Relaxed structures: Pd4Si

Shear strain was applied to Pd4Si between [100] and [001]. The strain is the decrease of the right angle between them, in hundredths of a radian. Only the atoms relaxed in the strained cells.

Pd4Si (P4/nmm), relaxed in r2SCAN (VASP):
{"group": "P4/nmm", "origin": 2, "cell": {"a": 3.954, "c": 9.715}, "sites": [["Pd", "2a", 0.25, 0.75, 0], ["Pd", "2c", 0.25, 0.25, 0.4997], ["Pd", "4f", 0.25, 0.75, 0.2918], ["Si", "2c", 0.25, 0.25, 0.8463]]}

Pd4Si (P4/nmm), +1.2% shear strain between [100] and [001], relaxed in r2SCAN (VASP):
{"group": "P2_1/m", "cell": {"a": 3.954, "b": 3.954, "c": 9.715, "beta": 90.69}, "sites": [["Pd", "2e", 0.2488, 0.25, 0], ["Pd", "2e", 0.2489, 0.25, 0.2917], ["Pd", "2e", 0.2498, 0.75, 0.4997], ["Pd", "2e", 0.2526, 0.25, 0.7082], ["Si", "2e", 0.2519, 0.75, 0.8462]]}

Pd4Si (P4/nmm), +1.2% shear strain between [100] and [001], relaxed in PBEsol (VASP):
{"group": "P2_1/m", "cell": {"a": 3.928, "b": 3.928, "c": 9.622, "beta": 90.69}, "sites": [["Pd", "2e", 0.2487, 0.25, 0], ["Pd", "2e", 0.2489, 0.25, 0.2934], ["Pd", "2e", 0.2498, 0.75, 0.4997], ["Pd", "2e", 0.2527, 0.25, 0.7066], ["Si", "2e", 0.252, 0.75, 0.846]]}

Pd4Si (P4/nmm), +2.4% shear strain between [100] and [001], relaxed in r2SCAN (VASP):
{"group": "P2_1/m", "cell": {"a": 3.954, "b": 3.954, "c": 9.715, "beta": 91.38}, "sites": [["Pd", "2e", 0.2476, 0.25, 0.9998], ["Pd", "2e", 0.2478, 0.25, 0.2917], ["Pd", "2e", 0.2497, 0.75, 0.4997], ["Pd", "2e", 0.2552, 0.25, 0.7082], ["Si", "2e", 0.254, 0.75, 0.8462]]}

Pd4Si (P4/nmm), +2.4% shear strain between [100] and [001], relaxed in PBEsol (VASP):
{"group": "P2_1/m", "cell": {"a": 3.928, "b": 3.928, "c": 9.623, "beta": 91.38}, "sites": [["Pd", "2e", 0.2474, 0.25, 0.9998], ["Pd", "2e", 0.2478, 0.25, 0.2933], ["Pd", "2e", 0.2496, 0.75, 0.4997], ["Pd", "2e", 0.2555, 0.25, 0.7066], ["Si", "2e", 0.254, 0.75, 0.846]]}

Pd4Si (P4/nmm), +3.6% shear strain between [100] and [001], relaxed in r2SCAN (VASP):
{"group": "P2_1/m", "cell": {"a": 3.955, "b": 3.954, "c": 9.716, "beta": 92.06}, "sites": [["Pd", "2e", 0.2464, 0.25, 0.9995], ["Pd", "2e", 0.2466, 0.25, 0.2916], ["Pd", "2e", 0.2495, 0.75, 0.4996], ["Pd", "2e", 0.258, 0.25, 0.7082], ["Si", "2e", 0.2561, 0.75, 0.8462]]}

Pd4Si (P4/nmm), +3.6% shear strain between [100] and [001], relaxed in PBEsol (VASP):
{"group": "P2_1/m", "cell": {"a": 3.929, "b": 3.928, "c": 9.624, "beta": 92.06}, "sites": [["Pd", "2e", 0.246, 0.25, 0.9995], ["Pd", "2e", 0.2467, 0.25, 0.2933], ["Pd", "2e", 0.2494, 0.75, 0.4997], ["Pd", "2e", 0.2582, 0.25, 0.7066], ["Si", "2e", 0.256, 0.75, 0.846]]}
